Relaxed point defects in GaInN2 (Pna21)

Each is one defect in a periodic cell, named by the atoms that it adds and removes. Nearby atoms may have rearranged, and its site needn't be the most stable one. Unless it was free, the lattice is the bulk crystal's, which may come from another functional.

N in place of one In atom (Ga16In15N33, charge +2), loosely relaxed in r2SCAN:
64
Lattice="-5.8019 -6.7409 5.4453 5.8019 -6.7409 5.4453 -5.8019 6.7409 5.4453" pbc="T T T"
N 0.611 -2.431 2.117
N -2.192 -0.913 2.194
Ga -0.299 -0.876 2.79
N -3.26 -2.681 4.695
N -0.345 -0.766 4.697
N -3.44 -5.86 4.813
N 2.316 -5.806 4.864
N -3.473 0.929 4.887
N -0.635 -4.33 4.952
Ga -5.237 -5.852 5.424
Ga 0.435 -5.921 5.416
Ga -2.526 -4.315 5.424
Ga 3.352 -4.245 5.43
In -5.285 -2.511 5.405
In -2.374 -0.858 5.418
Ga -2.467 2.517 5.44
In -5.259 4.2 5.385
In 0.518 -2.579 5.488
Ga -5.349 0.851 5.461
N 0.383 -6.043 7.362
N 3.282 -4.142 7.38
N -5.432 0.758 7.407
N -2.485 2.554 7.389
N 0.657 -9.184 7.62
N -2.921 -4.454 7.643
N -5.243 -2.376 7.573
N -2.303 -1.035 7.592
N -2.267 -7.796 7.686
N -4.905 -5.805 7.653
N 0.505 -2.509 7.654
Ga -3.309 -9.318 8.133
Ga -0.433 -7.632 8.138
Ga -6.322 -0.812 8.122
In -3.418 0.792 8.144
Ga 2.524 -9.283 8.156
In 2.373 -5.925 8.168
In -0.595 -4.342 8.167
In -6.371 -4.075 8.175
Ga -3.44 -2.452 8.235
Ga -0.426 -0.86 8.166
In -6.329 2.55 8.166
N -3.793 -5.306 8.317
N -3.63 -5.53 9.655
N -3.325 -9.441 10.094
N -0.344 -7.449 10.091
N -9.055 -2.63 10.089
N -3.299 -2.558 10.142
N -6.236 -0.734 10.078
N -0.333 -0.684 10.158
N -6.387 -4.28 10.304
N -0.579 -4.327 10.304
N -0.545 -11.078 10.368
In -2.385 -7.61 10.593
Ga -5.437 -5.871 10.803
Ga -2.422 -4.121 10.801
In -5.312 -2.486 10.907
In -2.34 -0.787 10.912
In -8.188 -0.857 11.027
N -5.385 -6.031 12.752
N -2.524 -4.146 12.75
N -2.372 -7.708 12.851
Ga -3.366 -9.274 13.579
In -3.39 -5.953 13.551
In -6.281 -4.226 13.59

N in place of one In atom (Ga16In15N33, charge -2), loosely relaxed in r2SCAN:
64
Lattice="-5.8019 -6.7409 5.4453 5.8019 -6.7409 5.4453 -5.8019 6.7409 5.4453" pbc="T T T"
N 0.631 -2.367 2.125
N -2.17 -0.84 2.185
Ga -0.227 -0.713 2.708
N -3.264 -2.6 4.696
N -0.322 -0.695 4.658
N 2.316 -5.807 4.881
N -0.599 -4.296 4.942
N -3.488 0.951 4.881
Ga -5.278 -5.84 5.318
Ga -2.53 -4.275 5.333
Ga 0.435 -5.891 5.447
Ga 3.347 -4.222 5.436
In -5.286 -2.507 5.444
In -2.34 -0.81 5.421
Ga -5.373 0.857 5.447
In -5.289 4.191 5.393
In 0.521 -2.514 5.479
Ga -2.471 2.537 5.464
N -4.971 -5.783 7.33
N -2.943 -4.413 7.318
N 0.369 -6.005 7.395
N 3.291 -4.116 7.385
N -5.455 0.749 7.402
N -2.569 2.501 7.408
N -2.069 -8.093 7.488
N 0.73 -9.157 7.618
N -5.282 -2.372 7.608
N -2.351 -1.092 7.59
N -3.588 -5.658 7.679
N 0.489 -2.507 7.652
Ga -3.309 -9.318 8.141
In -0.758 -4.318 8.119
Ga 2.578 -9.202 8.192
Ga -0.395 -7.632 8.151
In 2.374 -5.878 8.163
In -6.29 -4.198 8.167
Ga -3.445 -2.618 8.179
Ga -0.488 -0.882 8.199
Ga -6.335 -0.827 8.166
In -3.439 0.719 8.155
In -6.252 2.588 8.201
N -3.307 -9.408 10.101
N -0.361 -7.464 10.101
N -9.085 -2.625 10.113
N -3.302 -2.633 10.124
N -6.222 -0.697 10.107
N -9.269 0.929 10.089
N -0.384 -0.716 10.154
N -0.579 -11.03 10.309
N -6.393 -4.29 10.345
N -0.604 -4.325 10.291
In -2.413 -7.55 10.727
Ga -5.365 -5.851 10.934
N -3.479 -5.77 10.864
Ga -2.453 -4.191 10.935
In -5.322 -2.486 10.904
In -2.383 -0.841 10.909
In -8.24 -0.768 10.972
N -5.562 -6.014 12.888
N -2.405 -4.008 12.889
N -2.351 -7.765 12.969
In -3.422 -5.904 13.316
Ga -3.37 -9.283 13.612
In -6.344 -4.137 13.573

N in place of one In atom (Ga16In15N33, charge -4), loosely relaxed in r2SCAN:
64
Lattice="-5.8019 -6.7409 5.4453 5.8019 -6.7409 5.4453 -5.8019 6.7409 5.4453" pbc="T T T"
N 0.577 -2.409 2.065
Ga -0.396 -0.808 2.681
N -3.278 -2.593 4.632
N -3.502 -5.751 4.705
N -0.372 -0.749 4.659
N 2.341 -5.76 4.873
N -0.554 -4.336 4.855
N -3.466 0.983 4.869
In -5.308 4.145 5.294
Ga -5.337 -5.904 5.421
Ga 0.457 -5.899 5.424
Ga -2.472 -4.201 5.372
Ga 3.354 -4.159 5.444
In -2.378 -0.831 5.432
Ga -5.341 0.81 5.449
Ga -2.457 2.566 5.411
In -5.236 -2.585 5.504
In 0.502 -2.559 5.541
N -2.52 -3.818 7.182
N 0.427 -6.092 7.344
N -5.555 -6.023 7.278
N 3.306 -4.065 7.386
N -5.411 0.739 7.395
N -2.545 2.647 7.358
N -2.189 -7.848 7.543
N 0.636 -9.227 7.556
N 3.46 -7.643 7.625
N -2.367 -0.884 7.6
N -5.239 -2.409 7.658
N 0.568 -2.446 7.655
Ga -3.384 -9.26 8.122
In 2.376 -5.83 8.14
In -6.231 -4.276 8.124
Ga -3.344 -2.492 8.148
Ga -6.3 -0.846 8.13
Ga 2.48 -9.225 8.169
Ga -0.362 -7.656 8.193
In -1.117 -4.842 8.234
Ga -0.479 -0.903 8.159
In -3.414 0.867 8.156
In -6.264 2.563 8.164
N -2.383 -6.685 8.493
N -3.33 -9.384 10.069
N -0.219 -7.562 10.146
N -9.069 -2.6 10.082
N -3.266 -2.586 10.116
N -0.398 -0.759 10.098
N -6.2 -0.721 10.088
N -0.584 -11.039 10.306
N -0.628 -4.399 10.325
N -6.399 -4.308 10.301
In -2.425 -7.424 10.533
In -5.297 -2.524 10.839
Ga -5.409 -5.886 10.926
In -2.363 -0.791 10.916
In -8.249 -0.736 10.876
N -3.555 -5.684 10.991
Ga -2.476 -4.158 10.968
N -2.296 -7.701 12.923
N -5.594 -6.011 12.886
N -2.421 -3.992 12.91
In -3.446 -5.901 13.314
Ga -3.348 -9.209 13.554
In -6.349 -4.183 13.604

N in place of one In atom (Ga16In15N33, charge +3, atomic moments summing to 0.7 μB), loosely relaxed in r2SCAN:
64
Lattice="-5.8019 -6.7409 5.4453 5.8019 -6.7409 5.4453 -5.8019 6.7409 5.4453" pbc="T T T"
N 0.591 -2.422 2.128
N -2.209 -0.907 2.185
Ga -0.328 -0.87 2.794
N -3.265 -2.675 4.69
N -0.357 -0.765 4.696
N -3.446 -5.845 4.813
N 2.316 -5.79 4.86
N -0.636 -4.33 4.95
N -3.479 0.927 4.893
Ga -5.244 -5.852 5.43
Ga 0.442 -5.909 5.421
Ga -2.524 -4.303 5.423
Ga 3.356 -4.243 5.433
In -5.281 -2.512 5.402
In -2.379 -0.855 5.424
Ga -2.465 2.511 5.436
In -5.273 4.204 5.393
In 0.501 -2.572 5.488
Ga -5.352 0.863 5.461
N 0.377 -6.023 7.371
N 3.285 -4.135 7.378
N -5.433 0.764 7.404
N -2.479 2.594 7.391
N -2.187 -7.952 7.534
N 0.633 -9.179 7.625
N -4.898 -5.817 7.644
N -2.91 -4.467 7.635
N 0.506 -2.496 7.649
N -5.238 -2.377 7.565
N -2.305 -1.022 7.596
Ga -6.289 -0.81 8.137
In -3.421 0.802 8.141
Ga -3.376 -9.356 8.172
Ga 2.519 -9.27 8.153
Ga -0.374 -7.605 8.167
In 2.381 -5.912 8.173
In -0.588 -4.312 8.173
In -6.365 -4.074 8.169
Ga -3.438 -2.449 8.232
Ga -0.428 -0.853 8.169
In -6.349 2.545 8.168
N -3.77 -5.34 8.3
N -3.607 -5.567 9.646
N -3.319 -9.409 10.111
N -0.383 -7.441 10.1
N -9.073 -2.651 10.088
N -3.295 -2.563 10.135
N -6.2 -0.737 10.085
N -0.332 -0.681 10.159
N -6.384 -4.282 10.298
N -0.578 -4.322 10.306
N -0.546 -11.074 10.37
In -2.371 -7.635 10.756
Ga -5.438 -5.876 10.796
Ga -2.42 -4.125 10.794
In -5.298 -2.503 10.906
In -8.19 -0.857 10.864
In -2.344 -0.782 10.903
N -5.39 -6.029 12.746
N -2.537 -4.133 12.744
N -2.365 -7.704 12.935
In -3.408 -5.926 13.549
Ga -3.379 -9.29 13.587
In -6.276 -4.239 13.602

N in place of one In atom (Ga16In15N33, charge +1, atomic moments summing to 0.8 μB), loosely relaxed in r2SCAN:
64
Lattice="-5.8019 -6.7409 5.4453 5.8019 -6.7409 5.4453 -5.8019 6.7409 5.4453" pbc="T T T"
N 0.611 -2.434 2.119
N -2.18 -0.911 2.198
Ga -0.266 -0.844 2.779
N -3.259 -2.684 4.704
N -0.339 -0.755 4.695
N -3.44 -5.854 4.822
N 2.32 -5.799 4.866
N -3.476 0.93 4.888
N -0.635 -4.323 4.953
Ga 0.436 -5.915 5.415
Ga 3.355 -4.232 5.433
In -5.295 -2.506 5.413
In -2.367 -0.857 5.418
Ga -2.465 2.52 5.441
In -5.27 4.195 5.384
Ga -5.232 -5.857 5.47
Ga -2.527 -4.316 5.47
In 0.526 -2.569 5.484
Ga -5.358 0.85 5.454
N 0.392 -6.044 7.362
N 3.286 -4.133 7.383
N -5.437 0.76 7.402
N -2.487 2.547 7.393
N 0.663 -9.186 7.619
N -4.956 -5.807 7.646
N -2.908 -4.414 7.642
N -5.258 -2.369 7.578
N -2.309 -1.044 7.593
N -2.259 -7.806 7.675
N 0.502 -2.509 7.653
Ga -3.307 -9.323 8.134
Ga -0.427 -7.635 8.138
Ga -6.331 -0.815 8.111
In -3.423 0.779 8.144
Ga 2.531 -9.283 8.161
In 2.381 -5.918 8.166
In -0.622 -4.346 8.155
In -6.345 -4.109 8.168
Ga -3.442 -2.498 8.222
Ga -0.431 -0.86 8.166
In -6.332 2.552 8.167
N -3.742 -5.386 8.301
N -3.604 -5.583 9.708
N -3.313 -9.427 10.096
N -0.353 -7.454 10.09
N -9.064 -2.628 10.088
N -3.299 -2.552 10.143
N -6.237 -0.726 10.073
N -0.332 -0.681 10.16
N -6.395 -4.274 10.312
N -0.592 -4.329 10.3
N -0.541 -11.083 10.369
In -2.431 -7.529 10.538
Ga -5.408 -5.852 10.792
Ga -2.454 -4.142 10.787
In -5.312 -2.484 10.899
In -2.342 -0.79 10.913
In -8.189 -0.855 11.022
N -2.525 -4.146 12.75
N -2.38 -7.699 12.838
N -5.386 -6.031 12.752
Ga -3.363 -9.268 13.572
In -3.393 -5.951 13.56
In -6.279 -4.23 13.595

N in place of one In atom (Ga16In15N33, charge -1, atomic moments summing to 0.8 μB), loosely relaxed in r2SCAN:
64
Lattice="-5.8019 -6.7409 5.4453 5.8019 -6.7409 5.4453 -5.8019 6.7409 5.4453" pbc="T T T"
N 0.63 -2.386 2.122
N -2.183 -0.843 2.179
Ga -0.241 -0.752 2.707
N -3.265 -2.613 4.691
N -0.319 -0.709 4.65
N 2.322 -5.811 4.861
N -3.477 0.936 4.895
N -0.603 -4.309 4.953
Ga -5.256 -5.854 5.325
Ga -2.538 -4.294 5.33
Ga 0.444 -5.904 5.439
Ga 3.349 -4.232 5.425
In -5.281 -2.508 5.43
In -2.332 -0.829 5.419
Ga -5.37 0.847 5.438
Ga -2.452 2.521 5.449
In -5.282 4.175 5.396
In 0.531 -2.526 5.468
N -5.014 -5.775 7.345
N -2.951 -4.372 7.332
N 0.378 -6.019 7.384
N 3.286 -4.137 7.378
N -5.447 0.754 7.397
N -2.529 2.561 7.395
N -2.217 -7.841 7.546
N 0.682 -9.165 7.601
N 0.486 -2.514 7.642
N -5.27 -2.379 7.595
N -2.345 -1.073 7.59
N -3.713 -5.477 7.908
Ga -3.297 -9.27 8.128
Ga -0.442 -7.626 8.13
In -0.736 -4.339 8.111
In -6.319 -4.161 8.149
In -3.422 0.765 8.133
Ga 2.555 -9.206 8.186
In 2.365 -5.892 8.173
Ga -3.445 -2.572 8.18
Ga -0.481 -0.887 8.204
Ga -6.318 -0.831 8.16
In -6.266 2.584 8.205
N -3.297 -9.414 10.092
N -0.357 -7.474 10.087
N -9.081 -2.654 10.104
N -3.277 -2.642 10.115
N -6.194 -0.725 10.103
N -9.256 0.905 10.092
N -0.371 -0.725 10.162
N -0.566 -11.045 10.329
N -6.377 -4.316 10.308
N -0.598 -4.334 10.278
In -2.402 -7.561 10.734
Ga -5.351 -5.872 10.927
N -3.465 -5.785 10.926
Ga -2.44 -4.202 10.935
In -5.294 -2.519 10.884
In -8.214 -0.814 10.916
In -2.375 -0.838 10.9
N -5.563 -6.031 12.881
N -2.413 -3.999 12.887
N -2.335 -7.784 12.976
In -3.415 -5.915 13.305
Ga -3.372 -9.295 13.604
In -6.317 -4.178 13.598

N in place of one In atom (Ga16In15N33, charge -3, atomic moments summing to 0.7 μB), loosely relaxed in r2SCAN:
64
Lattice="-5.8019 -6.7409 5.4453 5.8019 -6.7409 5.4453 -5.8019 6.7409 5.4453" pbc="T T T"
N 0.56 -2.432 2.101
Ga -0.405 -0.817 2.684
N -3.297 -2.592 4.637
N -3.509 -5.745 4.69
N -0.382 -0.75 4.659
N 2.336 -5.764 4.861
N -0.568 -4.334 4.872
N -3.476 0.985 4.876
Ga -5.331 -5.909 5.434
Ga 0.461 -5.9 5.414
Ga -2.492 -4.204 5.392
Ga 3.353 -4.179 5.448
In -2.388 -0.83 5.427
Ga -5.355 0.835 5.441
Ga -2.458 2.567 5.418
In -5.306 4.169 5.36
In -5.26 -2.571 5.484
In 0.494 -2.549 5.501
N -2.575 -3.948 7.243
N 0.449 -6.051 7.348
N -5.464 -6.046 7.314
N 3.316 -4.075 7.391
N -5.432 0.733 7.388
N -2.543 2.648 7.368
N 0.601 -9.215 7.547
N -2.271 -7.786 7.575
N 3.464 -7.649 7.614
N -5.252 -2.414 7.636
N -2.374 -0.914 7.59
N 0.524 -2.514 7.66
In 2.413 -5.844 8.149
In -0.811 -4.476 8.139
In -6.213 -4.294 8.116
Ga -3.359 -2.522 8.133
Ga -6.309 -0.857 8.126
In -3.424 0.848 8.141
Ga -3.408 -9.293 8.15
Ga 2.468 -9.226 8.162
Ga -0.305 -7.616 8.175
Ga -0.499 -0.91 8.174
In -6.303 2.546 8.172
N -2.28 -6.709 8.475
N -3.321 -9.379 10.092
N -0.264 -7.531 10.123
N -9.075 -2.583 10.11
N -3.275 -2.594 10.101
N -0.398 -0.76 10.108
N -6.196 -0.722 10.083
N -0.585 -11.05 10.316
N -0.607 -4.363 10.308
N -6.407 -4.318 10.295
In -2.425 -7.45 10.619
In -5.3 -2.539 10.819
In -8.233 -0.713 10.85
Ga -5.414 -5.888 10.916
Ga -2.471 -4.169 10.924
In -2.375 -0.805 10.899
N -3.551 -5.703 10.961
N -2.329 -7.717 12.94
N -5.595 -6.036 12.876
N -2.444 -3.992 12.879
In -3.458 -5.885 13.313
Ga -3.354 -9.242 13.581
In -6.347 -4.206 13.612

Ga in place of one N atom (Ga17In16N31, charge +2), loosely relaxed in r2SCAN:
64
Lattice="-5.8019 -6.7409 5.4453 5.8019 -6.7409 5.4453 -5.8019 6.7409 5.4453" pbc="T T T"
N 0.602 -2.414 2.177
Ga -0.483 -0.88 2.697
N -3.327 -2.656 4.685
N -0.43 -0.786 4.665
N 2.346 -5.795 4.893
N -0.532 -4.326 4.903
N -3.43 0.916 4.863
N -3.485 -5.826 4.974
Ga -5.467 -5.914 5.335
Ga -2.407 -4.189 5.385
Ga 3.357 -4.187 5.446
In -5.338 -2.541 5.433
In 0.562 -2.545 5.443
Ga -5.286 0.823 5.448
Ga 0.477 -5.892 5.473
In -2.449 -0.895 5.452
Ga -2.495 2.504 5.467
In -5.194 4.244 5.462
N -5.596 -6.07 7.249
N -2.447 -4.085 7.336
N 0.396 -6.017 7.408
N 3.287 -4.114 7.385
N -5.39 0.719 7.386
N -2.546 2.629 7.402
N -2.282 -7.734 7.523
In -3.481 -5.995 7.523
N 0.58 -9.16 7.632
N 3.448 -7.736 7.589
N -5.217 -2.448 7.606
N 0.597 -2.437 7.594
N -2.327 -0.968 7.622
N -8.111 -0.948 7.645
In 2.403 -5.918 8.139
In -6.322 -4.245 8.123
Ga -3.336 -2.545 8.098
Ga -6.216 -0.858 8.14
Ga 2.439 -9.262 8.206
Ga -3.326 -9.246 8.187
Ga -0.445 -7.573 8.184
In -0.486 -4.218 8.161
Ga -0.457 -0.925 8.174
In -3.402 0.821 8.178
In -6.206 2.516 8.222
Ga -3.946 -4.784 9.701
N -3.236 -9.29 10.138
N -0.38 -7.455 10.125
N -3.268 -2.863 10.133
N -9.041 -2.674 10.081
N -0.411 -0.808 10.086
N -6.098 -0.73 10.089
N -0.6 -11.049 10.283
N -0.423 -4.301 10.338
N -6.363 -4.322 10.366
In -8.095 -0.913 10.769
In -2.393 -7.394 10.9
In -2.378 -0.855 10.888
In -5.297 -2.484 10.954
Ga -5.692 -6.006 11.054
Ga -2.116 -4.209 11.162
N -5.44 -6.024 12.919
N -2.459 -4.113 13.007
Ga -3.333 -9.28 13.58
In -6.351 -4.171 13.598
In -3.408 -5.93 13.653

Ga in place of one N atom (Ga17In16N31, charge +4), loosely relaxed in r2SCAN:
64
Lattice="-5.8019 -6.7409 5.4453 5.8019 -6.7409 5.4453 -5.8019 6.7409 5.4453" pbc="T T T"
N 0.549 -2.188 2.094
Ga -0.783 -1.213 3.189
N -3.269 -2.6 4.677
N -3.427 -5.77 4.787
N 2.339 -5.785 4.913
N -0.562 -4.285 4.857
N -0.42 -0.773 4.945
N -3.496 0.966 4.879
In -5.227 4.044 5.274
Ga 0.453 -5.879 5.427
Ga -2.445 -4.19 5.413
Ga 3.359 -4.218 5.429
In -5.284 -2.517 5.431
Ga -5.363 0.827 5.44
Ga -2.47 2.518 5.424
In 0.567 -2.604 5.573
In -2.503 -0.801 5.575
Ga -5.381 -6.983 6.709
N 0.378 -5.972 7.366
N -2.543 -4.087 7.37
N 3.338 -4.126 7.385
N -5.407 0.743 7.387
N -2.645 2.689 7.358
N 0.574 -9.073 7.533
N 3.458 -7.661 7.637
N -2.36 -7.628 7.612
N -5.201 -2.432 7.604
N 0.603 -2.444 7.733
N -2.321 -0.916 7.72
Ga -0.452 -0.89 8.127
In -6.298 2.524 8.14
Ga 2.388 -9.269 8.182
Ga -3.372 -9.199 8.192
Ga -0.439 -7.526 8.154
In 2.35 -5.873 8.168
In -6.311 -4.166 8.2
In -0.554 -4.243 8.15
Ga -3.339 -2.516 8.191
Ga -6.235 -0.845 8.157
In -3.431 0.882 8.21
In -3.368 -5.826 8.254
N -3.31 -9.384 10.119
N -0.368 -7.473 10.092
N -9.021 -2.615 10.111
N -3.253 -2.626 10.122
N -6.177 -0.706 10.091
N -0.614 -10.954 10.19
N -0.613 -4.366 10.316
N -0.291 -0.682 10.348
N -3.502 -5.792 10.409
N -6.364 -4.343 10.374
In -2.354 -7.607 10.832
In -5.269 -2.492 10.822
Ga -2.457 -4.187 10.906
In -8.152 -0.81 10.872
In -2.423 -0.827 10.89
Ga -5.353 -5.879 11.011
N -2.488 -4.036 12.839
N -2.276 -7.731 12.988
N -5.406 -5.936 13.093
In -6.448 -3.989 13.447
In -3.224 -5.915 13.462
Ga -3.273 -9.262 13.621
Ga -5.294 -5.681 15.353

Ga in place of one N atom (Ga17In16N31, charge -2), loosely relaxed in r2SCAN:
64
Lattice="-5.8019 -6.7409 5.4453 5.8019 -6.7409 5.4453 -5.8019 6.7409 5.4453" pbc="T T T"
N 0.592 -2.376 2.205
Ga -0.47 -0.817 2.731
N -3.314 -2.662 4.652
N -0.562 -0.783 4.671
N -3.456 -5.788 4.758
N 2.321 -5.783 4.879
N -0.52 -4.315 4.887
N -3.511 0.953 4.899
Ga -5.337 -5.888 5.339
Ga -2.417 -4.219 5.348
In 0.549 -2.466 5.404
Ga -5.386 0.849 5.431
Ga 0.469 -5.891 5.467
Ga 3.351 -4.254 5.455
In -5.266 -2.588 5.465
In -2.503 -0.871 5.453
Ga -2.557 2.557 5.459
In -5.244 4.292 5.49
N -5.474 -6.028 7.271
N -2.49 -4.066 7.276
N -2.252 -7.775 7.427
N 0.374 -5.994 7.41
N 3.28 -4.12 7.396
N -5.424 0.714 7.384
N -2.579 2.628 7.398
N 0.599 -9.18 7.569
N 3.452 -7.651 7.609
N -5.206 -2.467 7.627
N 0.575 -2.41 7.573
N -2.353 -0.96 7.598
N -8.069 -1.017 7.723
In -3.381 -5.961 7.921
Ga -0.438 -7.608 8.131
Ga -3.323 -9.231 8.164
Ga 2.455 -9.234 8.176
In 2.363 -5.889 8.191
In -6.303 -4.265 8.174
In -0.544 -4.191 8.161
Ga -3.324 -2.556 8.171
Ga -6.198 -0.877 8.195
Ga -0.484 -0.875 8.178
In -3.422 0.821 8.166
In -6.252 2.539 8.186
N -3.257 -9.471 10.092
N -0.266 -7.535 10.083
N -9.121 -2.617 10.101
N -3.212 -2.502 10.112
N -6.08 -0.751 10.125
N -0.388 -0.738 10.104
N -0.588 -11.056 10.314
Ga -3.527 -5.768 10.336
N -6.544 -4.26 10.325
N -0.429 -4.222 10.331
In -8.128 -0.839 10.717
In -2.266 -7.738 10.937
Ga -2.28 -4.024 10.938
In -5.226 -2.617 10.852
In -2.363 -0.757 10.909
Ga -5.653 -5.9 10.956
N -5.56 -5.988 12.931
N -2.422 -4.009 12.911
In -3.423 -5.894 13.371
Ga -3.365 -9.289 13.616
In -6.371 -4.155 13.607

Ga in place of one N atom (Ga17In16N31, charge +3, atomic moments summing to 0.7 μB), loosely relaxed in r2SCAN:
64
Lattice="-5.8019 -6.7409 5.4453 5.8019 -6.7409 5.4453 -5.8019 6.7409 5.4453" pbc="T T T"
N 0.602 -2.427 2.167
Ga -0.472 -0.886 2.701
N -3.331 -2.659 4.677
N -0.438 -0.813 4.669
N -3.484 -5.824 4.949
N 2.329 -5.795 4.866
N -0.555 -4.332 4.903
N -3.424 0.917 4.865
Ga -5.427 -5.915 5.371
Ga -2.429 -4.199 5.391
Ga 3.345 -4.213 5.439
In 0.546 -2.568 5.447
In -5.333 -2.532 5.422
Ga -2.447 2.49 5.44
Ga 0.466 -5.89 5.46
In -2.453 -0.905 5.454
Ga -5.294 0.839 5.452
In -5.16 4.235 5.455
N -5.528 -6.057 7.312
N -2.472 -4.086 7.346
N 0.39 -6.021 7.396
N 3.264 -4.122 7.376
N -5.394 0.728 7.381
N -2.505 2.62 7.37
N -2.283 -7.745 7.53
N 3.461 -7.733 7.579
In -3.428 -5.992 7.631
N -5.224 -2.439 7.596
N 0.593 -2.435 7.601
N -2.323 -0.972 7.627
N 0.577 -9.161 7.653
In 2.393 -5.928 8.144
In -6.346 -4.222 8.064
In -0.493 -4.221 8.137
Ga -3.348 -2.534 8.091
Ga -6.22 -0.849 8.128
In -3.399 0.826 8.15
Ga -3.325 -9.274 8.16
Ga 2.442 -9.257 8.202
Ga -0.447 -7.57 8.183
Ga -0.46 -0.929 8.204
In -6.219 2.512 8.224
Ga -4.048 -4.745 9.818
N -3.26 -9.342 10.11
N -0.398 -7.435 10.123
N -3.31 -2.832 10.121
N -9 -2.684 10.071
N -0.397 -0.805 10.121
N -6.122 -0.72 10.075
N -0.597 -11.06 10.321
N -6.22 -4.358 10.317
N -0.442 -4.296 10.314
In -8.113 -0.89 10.78
In -2.393 -7.518 10.882
In -2.381 -0.813 10.881
In -5.322 -2.435 10.987
Ga -5.689 -6.079 11.104
Ga -2.084 -4.007 11.138
N -5.446 -6.033 12.953
N -2.469 -4.112 12.958
N -2.318 -7.683 13.051
Ga -3.34 -9.281 13.574
In -3.407 -5.925 13.64
In -6.339 -4.181 13.633

Ga in place of one N atom (Ga17In16N31, charge +1, atomic moments summing to 0.7 μB), loosely relaxed in r2SCAN:
64
Lattice="-5.8019 -6.7409 5.4453 5.8019 -6.7409 5.4453 -5.8019 6.7409 5.4453" pbc="T T T"
N 0.592 -2.389 2.186
Ga -0.487 -0.848 2.707
N -3.315 -2.652 4.668
N -0.475 -0.762 4.672
N -3.489 -5.809 4.903
N 2.342 -5.799 4.888
N -0.516 -4.321 4.903
N -3.452 0.924 4.872
Ga -5.45 -5.896 5.342
Ga -2.406 -4.196 5.356
In -5.304 -2.567 5.444
In 0.545 -2.5 5.44
Ga -5.289 0.824 5.441
Ga 0.478 -5.899 5.472
Ga 3.348 -4.191 5.452
In -2.462 -0.887 5.469
Ga -2.565 2.549 5.461
In -5.203 4.303 5.47
N -5.565 -6.043 7.254
N -2.448 -4.08 7.282
N 0.389 -6.009 7.407
N 3.278 -4.103 7.387
N -5.403 0.71 7.382
N -2.584 2.633 7.408
N -2.273 -7.743 7.49
N 0.589 -9.177 7.594
N 3.445 -7.713 7.578
N -5.219 -2.47 7.616
N 0.583 -2.418 7.589
N -2.356 -0.996 7.641
N -8.105 -0.946 7.642
In -3.456 -5.965 7.652
Ga -3.344 -2.61 8.133
Ga -3.331 -9.229 8.18
Ga 2.441 -9.248 8.194
Ga -0.434 -7.59 8.153
In 2.394 -5.905 8.15
In -6.321 -4.255 8.172
In -0.504 -4.208 8.154
Ga -6.208 -0.87 8.158
Ga -0.477 -0.9 8.164
In -3.409 0.81 8.173
In -6.186 2.521 8.232
Ga -3.672 -5.261 10.004
N -3.244 -9.292 10.133
N -0.323 -7.484 10.101
N -3.262 -2.931 10.122
N -9.086 -2.614 10.078
N -6.078 -0.751 10.1
N -0.435 -0.774 10.083
N -0.61 -11.041 10.281
N -6.539 -4.259 10.345
N -0.362 -4.263 10.336
In -8.095 -0.874 10.753
In -2.306 -7.462 10.908
In -5.288 -2.582 10.894
In -2.408 -0.871 10.876
Ga -5.721 -5.893 10.975
Ga -2.031 -4.124 11.173
N -5.494 -6.011 12.885
N -2.425 -4.083 13.01
Ga -3.348 -9.268 13.585
In -3.437 -5.908 13.578
In -6.374 -4.166 13.587

Ga in place of one N atom (Ga17In16N31, charge -1, atomic moments summing to 0.7 μB), loosely relaxed in r2SCAN:
64
Lattice="-5.8019 -6.7409 5.4453 5.8019 -6.7409 5.4453 -5.8019 6.7409 5.4453" pbc="T T T"
N 0.584 -2.385 2.2
Ga -0.468 -0.817 2.724
N -3.284 -2.656 4.655
N -0.503 -0.738 4.675
N -3.465 -5.791 4.776
N 2.323 -5.779 4.871
N -0.521 -4.311 4.891
N -3.496 0.951 4.893
Ga -5.355 -5.892 5.342
Ga -2.416 -4.223 5.353
In 0.544 -2.47 5.411
Ga -5.363 0.836 5.431
Ga 0.468 -5.889 5.466
Ga 3.349 -4.238 5.451
In -5.244 -2.595 5.463
In -2.471 -0.864 5.45
Ga -2.568 2.566 5.459
In -5.26 4.284 5.483
N -5.484 -6.028 7.27
N -2.49 -4.078 7.283
N -2.249 -7.782 7.427
N 0.379 -5.998 7.408
N 3.274 -4.119 7.39
N -5.424 0.712 7.38
N -2.578 2.626 7.4
N 0.602 -9.182 7.57
N 3.456 -7.665 7.606
N -5.207 -2.466 7.627
N 0.571 -2.409 7.575
N -2.354 -0.971 7.601
N -8.077 -1.013 7.714
In -3.388 -5.974 7.868
Ga -0.434 -7.609 8.128
In -0.536 -4.195 8.143
Ga -3.326 -9.233 8.16
Ga 2.452 -9.236 8.181
In 2.37 -5.892 8.183
In -6.311 -4.26 8.162
Ga -3.328 -2.568 8.163
Ga -6.198 -0.876 8.191
Ga -0.488 -0.879 8.177
In -3.42 0.817 8.158
In -6.243 2.529 8.195
N -3.255 -9.424 10.101
N -0.243 -7.541 10.079
N -9.143 -2.619 10.097
N -3.223 -2.567 10.118
N -6.088 -0.742 10.12
N -0.405 -0.745 10.102
N -0.588 -11.051 10.316
Ga -3.544 -5.771 10.299
N -0.46 -4.257 10.323
N -6.559 -4.228 10.314
In -8.134 -0.849 10.719
In -2.207 -7.723 10.948
In -5.251 -2.595 10.859
In -2.379 -0.767 10.902
Ga -5.684 -5.829 10.979
Ga -2.246 -3.993 11.007
N -5.554 -5.988 12.929
N -2.433 -4.034 12.926
In -3.434 -5.908 13.419
Ga -3.369 -9.292 13.611
In -6.373 -4.149 13.615
